Relaxed structures from a DFT study of interstitial B at the coincidence interface of Al3Sc(111) with two sheets of graphene

They can include metastable forms and reference structures, such as a clean host or a free molecule. Learned potentials proposed many of the starting structures, and made any amorphous part.

A periodic cell (Al54BC64Sc18), relaxed in r2SCAN+rVV10 with the first 44 atoms held:
137
Lattice="8.6554 4.9972 0 -8.6554 4.9972 0 0 0 22.6063" pbc="T T T"
C -0.731 1.244 16.466
C 2.155 1.244 16.472
C -2.894 2.493 16.453
C -0.009 2.493 16.47
C 1.433 2.492 16.475
C 4.319 2.493 16.47
C -5.058 3.741 16.466
C -2.172 3.741 16.467
C -0.73 3.742 16.472
C 2.155 3.742 16.477
C 3.598 3.743 16.466
C 6.482 3.743 16.467
C -7.221 4.992 16.475
C -4.337 4.991 16.477
C -2.893 4.991 16.479
C -0.01 4.992 16.477
C 1.433 4.992 16.479
C 4.319 4.992 16.453
C 5.761 4.992 16.453
C 8.646 4.992 16.477
C -5.058 6.242 16.475
C -2.172 6.242 16.477
C -0.73 6.241 16.475
C 2.155 6.242 16.467
C 3.598 6.241 16.453
C 6.482 6.241 16.453
C -2.894 7.49 16.472
C -0.008 7.489 16.477
C 1.434 7.49 16.472
C 4.319 7.49 16.453
C -0.73 8.739 16.479
C 2.155 8.739 16.47
Al -2.2 2.061 20.087
Al 0.738 2.064 20.078
Al -6.503 4.604 20.078
Al -0.728 4.604 20.079
Al 5.04 4.607 20.087
Al -5.081 7.057 20.078
Al -2.149 7.057 20.079
Al 0.686 7.061 20.079
Al 3.625 7.058 20.087
Sc -3.615 4.575 20.22
Sc 2.155 4.575 20.22
Sc 7.925 4.575 20.22
Al -0.729 1.256 2.313
Sc 2.151 1.261 2.305
Al -5.056 3.759 2.3
Al -2.179 3.755 2.307
Al 0.707 3.758 2.309
Al 3.593 3.759 2.308
Al 6.477 3.755 2.309
Al -3.625 6.253 2.312
Sc -0.743 6.252 2.297
Al 2.151 6.251 2.298
Sc 5.044 6.252 2.298
Al 0.698 8.757 2.299
Al -6.507 4.599 4.641
Al 0.687 7.084 4.627
Al 3.611 7.083 4.627
Al -2.161 2.092 4.669
Al 0.729 2.099 4.685
Al 3.57 2.1 4.684
Sc -3.634 4.588 4.693
Al -0.742 4.589 4.667
Sc 2.149 4.609 4.68
Al 5.039 4.588 4.666
Sc 7.93 4.588 4.692
Al -2.195 7.088 4.67
Sc 2.147 7.865 6.904
Al -3.6 2.929 7.041
Sc -0.732 2.945 7.008
Sc 5.027 2.946 7.008
Al -0.76 7.926 7.04
Al 0.701 0.465 7.107
Al 2.148 2.986 7.108
Al -2.235 5.414 7.095
Al 0.714 5.413 7.069
Al 3.58 5.412 7.069
Al 6.53 5.414 7.097
Al -5.061 5.463 7.109
B -6.51 4.608 8.402
Sc -0.743 6.284 9.361
Sc 5.034 6.284 9.363
Al -4.993 3.694 9.509
Al -2.222 3.819 9.497
Al 6.512 3.816 9.499
Al 0.719 3.865 9.518
Al 3.573 3.865 9.518
Al 2.147 6.276 9.539
Al 0.628 8.691 9.505
Al -0.787 1.333 9.567
Sc 2.146 1.436 9.649
Al -3.577 6.331 9.573
C -0.847 1.048 13.138
C 0.595 1.048 13.138
C -3.009 2.298 13.125
C -1.567 2.298 13.132
C 1.317 2.297 13.131
C 2.76 2.298 13.127
C -5.173 3.545 13.138
C -3.731 3.547 13.133
C -0.846 3.546 13.132
C 0.596 3.548 13.131
C 3.483 3.548 13.128
C 4.924 3.547 13.128
C -7.338 4.795 13.139
C -5.895 4.795 13.135
C -3.009 4.796 13.133
C -1.568 4.795 13.127
C 1.318 4.796 13.134
C 2.76 4.796 13.132
C 5.646 4.795 13.125
C 7.088 4.796 13.136
C -5.172 6.045 13.131
C -3.73 6.045 13.133
C -0.845 6.045 13.122
C 0.597 6.045 13.132
C 3.481 6.045 13.129
C 4.924 6.045 13.117
C -3.01 7.295 13.131
C -1.568 7.296 13.129
C 1.319 7.295 13.144
C 2.76 7.295 13.141
C -0.846 8.544 13.139
C 0.596 8.543 13.143
Al 0.732 0.431 22.516
Al -3.618 2.889 22.518
Al 2.152 2.889 22.518
Al -5.081 5.426 22.517
Al -2.156 5.428 22.517
Al 0.689 5.428 22.517
Al 3.617 5.429 22.518
Al 6.462 5.427 22.518
Al -0.733 7.885 22.517
Sc -0.732 2.916 22.577
Sc 5.037 2.915 22.577
Sc 2.152 7.914 22.577

A periodic cell (Al54C64Sc18), relaxed in r2SCAN+rVV10 with the first 44 atoms held:
136
Lattice="8.6554 4.9972 0 -8.6554 4.9972 0 0 0 22.6063" pbc="T T T"
C -0.731 1.244 16.466
C 2.155 1.244 16.472
C -2.894 2.493 16.453
C -0.009 2.493 16.47
C 1.433 2.492 16.475
C 4.319 2.493 16.47
C -5.058 3.741 16.466
C -2.172 3.741 16.467
C -0.73 3.742 16.472
C 2.155 3.742 16.477
C 3.598 3.743 16.466
C 6.482 3.743 16.467
C -7.221 4.992 16.475
C -4.337 4.991 16.477
C -2.893 4.991 16.479
C -0.01 4.992 16.477
C 1.433 4.992 16.479
C 4.319 4.992 16.453
C 5.761 4.992 16.453
C 8.646 4.992 16.477
C -5.058 6.242 16.475
C -2.172 6.242 16.477
C -0.73 6.241 16.475
C 2.155 6.242 16.467
C 3.598 6.241 16.453
C 6.482 6.241 16.453
C -2.894 7.49 16.472
C -0.008 7.489 16.477
C 1.434 7.49 16.472
C 4.319 7.49 16.453
C -0.73 8.739 16.479
C 2.155 8.739 16.47
Al -2.2 2.061 20.087
Al 0.738 2.064 20.078
Al -6.503 4.604 20.078
Al -0.728 4.604 20.079
Al 5.04 4.607 20.087
Al -5.081 7.057 20.078
Al -2.149 7.057 20.079
Al 0.686 7.061 20.079
Al 3.625 7.058 20.087
Sc -3.615 4.575 20.22
Sc 2.155 4.575 20.22
Sc 7.925 4.575 20.22
Al -0.735 1.253 2.307
Sc 2.15 1.253 2.301
Al -5.062 3.752 2.308
Al -2.181 3.753 2.307
Al 0.708 3.752 2.308
Al 3.59 3.753 2.307
Al 6.478 3.752 2.308
Al -3.62 6.25 2.307
Sc -0.735 6.25 2.301
Al 2.15 6.25 2.307
Sc 5.035 6.25 2.302
Al 0.704 8.751 2.306
Al -2.18 2.089 4.666
Al 0.708 2.088 4.667
Al 3.59 2.089 4.666
Al -6.507 4.588 4.667
Sc -3.622 4.588 4.673
Al -0.737 4.589 4.667
Sc 2.148 4.589 4.672
Al 5.033 4.589 4.667
Sc 7.918 4.588 4.672
Al -2.177 7.085 4.667
Al 0.704 7.086 4.666
Al 3.594 7.085 4.667
Sc -0.739 2.926 7.001
Sc 5.031 2.926 7.001
Sc 2.146 7.923 7
Al 0.681 0.414 7.063
Al -3.624 2.954 7.061
Al 2.146 2.955 7.062
Al -5.046 5.412 7.063
Al -2.204 5.411 7.063
Al 0.724 5.412 7.063
Al 3.566 5.411 7.063
Al 6.494 5.412 7.063
Al -0.739 7.952 7.061
Sc 2.143 1.267 9.358
Sc -0.742 6.264 9.36
Sc 5.028 6.264 9.36
Al -0.742 1.237 9.501
Al -5.044 3.778 9.501
Al -2.211 3.78 9.494
Al 0.727 3.779 9.502
Al 3.559 3.779 9.501
Al 6.498 3.78 9.495
Al -3.627 6.235 9.503
Al 2.144 6.234 9.495
Al 0.675 8.775 9.5
C -0.793 1.1 13.132
C 0.65 1.1 13.14
C -1.514 2.35 13.124
C 1.371 2.349 13.137
C 2.813 2.35 13.136
C -2.956 2.351 13.115
C -5.121 3.599 13.132
C -3.678 3.6 13.126
C -0.793 3.598 13.125
C 0.65 3.599 13.129
C 3.535 3.599 13.128
C 4.977 3.599 13.123
C -7.284 4.848 13.142
C -5.842 4.849 13.14
C -2.957 4.848 13.128
C -1.515 4.847 13.118
C 1.371 4.848 13.127
C 2.813 4.848 13.125
C 5.7 4.847 13.116
C 7.142 4.848 13.128
C -5.121 6.097 13.139
C -3.678 6.097 13.13
C -0.793 6.097 13.111
C 0.651 6.098 13.119
C 3.534 6.098 13.117
C 4.977 6.098 13.107
C -2.957 7.347 13.125
C -1.515 7.348 13.118
C 1.371 7.347 13.129
C 2.813 7.348 13.127
C -0.792 8.597 13.129
C 0.65 8.597 13.134
Al 0.732 0.43 22.517
Al -3.618 2.887 22.519
Al 2.152 2.886 22.518
Al -5.082 5.426 22.517
Al -2.153 5.427 22.517
Al 0.689 5.426 22.517
Al 3.617 5.427 22.518
Al 6.46 5.426 22.518
Al -0.733 7.883 22.518
Sc -0.733 2.916 22.58
Sc 5.037 2.915 22.58
Sc 2.152 7.913 22.579

A periodic cell (Al54BC64Sc18), relaxed in r2SCAN+rVV10 with the first 44 atoms held:
137
Lattice="8.6554 4.9972 0 -8.6554 4.9972 0 0 0 22.6063" pbc="T T T"
C -0.731 1.244 16.466
C 2.155 1.244 16.472
C -2.894 2.493 16.453
C -0.009 2.493 16.47
C 1.433 2.492 16.475
C 4.319 2.493 16.47
C -5.058 3.741 16.466
C -2.172 3.741 16.467
C -0.73 3.742 16.472
C 2.155 3.742 16.477
C 3.598 3.743 16.466
C 6.482 3.743 16.467
C -7.221 4.992 16.475
C -4.337 4.991 16.477
C -2.893 4.991 16.479
C -0.01 4.992 16.477
C 1.433 4.992 16.479
C 4.319 4.992 16.453
C 5.761 4.992 16.453
C 8.646 4.992 16.477
C -5.058 6.242 16.475
C -2.172 6.242 16.477
C -0.73 6.241 16.475
C 2.155 6.242 16.467
C 3.598 6.241 16.453
C 6.482 6.241 16.453
C -2.894 7.49 16.472
C -0.008 7.489 16.477
C 1.434 7.49 16.472
C 4.319 7.49 16.453
C -0.73 8.739 16.479
C 2.155 8.739 16.47
Al -2.2 2.061 20.087
Al 0.738 2.064 20.078
Al -6.503 4.604 20.078
Al -0.728 4.604 20.079
Al 5.04 4.607 20.087
Al -5.081 7.057 20.078
Al -2.149 7.057 20.079
Al 0.686 7.061 20.079
Al 3.625 7.058 20.087
Sc -3.615 4.575 20.22
Sc 2.155 4.575 20.22
Sc 7.925 4.575 20.22
Al -0.736 1.25 2.301
Sc 2.155 1.251 2.298
Al -5.06 3.753 2.315
Al -2.185 3.762 2.302
Al 0.711 3.759 2.3
Al 3.589 3.754 2.31
Al 6.476 3.762 2.315
Al -3.62 6.256 2.31
Sc -0.737 6.262 2.3
Al 2.147 6.255 2.309
Sc 5.031 6.253 2.306
Al 0.706 8.754 2.309
Al -2.184 2.091 4.642
Al 0.723 2.08 4.629
Al -0.74 4.613 4.63
Al 3.597 2.092 4.668
Al -6.497 4.579 4.672
Sc -3.611 4.586 4.695
Sc 2.134 4.586 4.681
Al 5.017 4.61 4.687
Sc 7.916 4.606 4.694
Al -2.186 7.109 4.671
Al 0.707 7.1 4.667
Al 3.597 7.07 4.687
Sc -0.683 2.963 6.906
Al 0.717 0.415 7.043
Sc 5.016 2.928 7.01
Al -2.19 5.45 7.042
Sc 2.135 7.917 7.011
Al -3.653 2.924 7.111
Al 2.157 2.953 7.07
Al -5.025 5.391 7.099
Al 0.725 5.427 7.071
Al 3.545 5.403 7.109
Al 6.449 5.411 7.113
Al -0.753 7.989 7.097
B -2.193 2.098 8.404
Sc 2.131 1.262 9.365
Sc -0.757 6.264 9.362
Al -0.64 1.244 9.502
Al 3.495 3.738 9.501
Al 0.695 3.766 9.547
Al -2.161 3.87 9.508
Al -3.649 6.213 9.505
Al 2.068 6.207 9.509
Al 0.639 8.776 9.503
Al -5.143 3.777 9.564
Al -2.214 8.697 9.571
Sc 4.888 6.19 9.661
C -2.105 1.28 13.105
C 0.777 1.28 13.124
C -4.274 2.532 13.111
C -1.385 2.53 13.121
C 0.056 2.53 13.131
C 2.942 2.53 13.124
C -6.436 3.778 13.137
C -3.55 3.78 13.127
C -2.108 3.779 13.132
C 0.778 3.779 13.139
C 2.219 3.779 13.134
C 5.106 3.777 13.126
C -8.599 5.027 13.134
C -5.713 5.027 13.126
C -4.272 5.028 13.134
C -1.386 5.028 13.147
C 0.056 5.028 13.149
C 2.94 5.027 13.13
C 4.382 5.025 13.11
C 7.271 5.026 13.126
C -6.436 6.277 13.118
C -3.55 6.277 13.138
C -2.108 6.277 13.148
C 2.219 6.277 13.14
C 5.105 6.277 13.092
C -4.271 7.526 13.131
C -1.386 7.526 13.149
C 2.94 7.527 13.132
C -2.108 8.775 13.136
C 0.778 8.775 13.142
C 0.777 6.277 13.151
C 0.056 7.526 13.151
Al 0.731 0.433 22.516
Al -3.617 2.891 22.52
Al 2.153 2.889 22.519
Al -5.079 5.428 22.518
Al -2.154 5.43 22.517
Al 0.689 5.431 22.518
Al 3.615 5.43 22.519
Al 6.461 5.43 22.518
Al -0.733 7.89 22.52
Sc -0.732 2.919 22.579
Sc 5.038 2.92 22.579
Sc 2.154 7.916 22.579

A periodic cell (Al54C64Sc18), relaxed in r2SCAN+rVV10 with the first 44 atoms held:
136
Lattice="8.6554 4.9972 0 -8.6554 4.9972 0 0 0 22.6063" pbc="T T T"
C -0.731 1.244 16.466
C 2.155 1.244 16.472
C -2.894 2.493 16.453
C -0.009 2.493 16.47
C 1.433 2.492 16.475
C 4.319 2.493 16.47
C -5.058 3.741 16.466
C -2.172 3.741 16.467
C -0.73 3.742 16.472
C 2.155 3.742 16.477
C 3.598 3.743 16.466
C 6.482 3.743 16.467
C -7.221 4.992 16.475
C -4.337 4.991 16.477
C -2.893 4.991 16.479
C -0.01 4.992 16.477
C 1.433 4.992 16.479
C 4.319 4.992 16.453
C 5.761 4.992 16.453
C 8.646 4.992 16.477
C -5.058 6.242 16.475
C -2.172 6.242 16.477
C -0.73 6.241 16.475
C 2.155 6.242 16.467
C 3.598 6.241 16.453
C 6.482 6.241 16.453
C -2.894 7.49 16.472
C -0.008 7.489 16.477
C 1.434 7.49 16.472
C 4.319 7.49 16.453
C -0.73 8.739 16.479
C 2.155 8.739 16.47
Al -2.2 2.061 20.087
Al 0.738 2.064 20.078
Al -6.503 4.604 20.078
Al -0.728 4.604 20.079
Al 5.04 4.607 20.087
Al -5.081 7.057 20.078
Al -2.149 7.057 20.079
Al 0.686 7.061 20.079
Al 3.625 7.058 20.087
Sc -3.615 4.575 20.22
Sc 2.155 4.575 20.22
Sc 7.925 4.575 20.22
Al -0.735 1.254 2.307
Sc 2.151 1.254 2.302
Al -5.062 3.754 2.308
Al -2.18 3.755 2.307
Al 0.709 3.754 2.308
Al 3.59 3.754 2.307
Al 6.478 3.754 2.308
Al -3.62 6.251 2.307
Sc -0.735 6.252 2.302
Al 2.15 6.252 2.307
Sc 5.036 6.251 2.302
Al 0.705 8.752 2.307
Al -2.18 2.091 4.667
Al 0.709 2.09 4.668
Al 3.591 2.091 4.667
Al -6.507 4.591 4.668
Sc -3.622 4.591 4.673
Al -0.736 4.591 4.668
Sc 2.148 4.591 4.673
Al 5.033 4.59 4.668
Sc 7.918 4.591 4.673
Al -2.176 7.088 4.668
Al 0.705 7.088 4.667
Al 3.594 7.088 4.668
Sc -0.739 2.929 7
Sc 5.032 2.929 7.002
Sc 2.146 7.926 7.001
Al 0.682 0.417 7.063
Al -3.623 2.958 7.062
Al 2.146 2.958 7.062
Al -5.046 5.415 7.063
Al -2.204 5.414 7.064
Al 0.725 5.415 7.064
Al 3.567 5.414 7.063
Al 6.495 5.415 7.064
Al -0.739 7.955 7.063
Sc 2.144 1.27 9.36
Sc -0.741 6.267 9.361
Sc 5.029 6.267 9.36
Al -0.742 1.241 9.497
Al -5.043 3.783 9.496
Al -2.208 3.782 9.504
Al 0.727 3.781 9.503
Al 3.559 3.783 9.495
Al 6.498 3.782 9.504
Al -3.625 6.238 9.506
Al 2.145 6.238 9.501
Al 0.676 8.78 9.501
C -1.997 1.318 13.118
C 0.886 1.317 13.12
C -4.162 2.568 13.119
C -1.276 2.567 13.126
C 0.166 2.568 13.127
C 3.052 2.568 13.12
C -6.326 3.816 13.131
C -3.44 3.817 13.126
C -1.998 3.816 13.13
C 0.887 3.816 13.134
C 2.329 3.817 13.131
C 5.215 3.816 13.125
C -8.49 5.065 13.131
C -5.603 5.065 13.121
C -4.161 5.066 13.128
C -1.276 5.066 13.138
C 0.166 5.066 13.143
C 3.05 5.065 13.131
C 4.493 5.065 13.118
C 7.379 5.065 13.129
C -6.326 6.315 13.113
C -3.44 6.315 13.129
C -1.998 6.315 13.137
C 0.887 6.315 13.145
C 2.329 6.315 13.137
C 5.215 6.315 13.11
C -4.161 7.564 13.126
C -1.276 7.564 13.14
C 0.166 7.564 13.145
C 3.051 7.564 13.13
C -1.998 8.814 13.132
C 0.887 8.813 13.136
Al 0.732 0.431 22.517
Al -3.618 2.888 22.519
Al 2.152 2.887 22.518
Al -5.081 5.427 22.517
Al -2.153 5.428 22.518
Al 0.689 5.427 22.518
Al 3.617 5.428 22.518
Al 6.46 5.427 22.518
Al -0.733 7.884 22.518
Sc -0.732 2.916 22.58
Sc 5.038 2.916 22.58
Sc 2.152 7.913 22.58
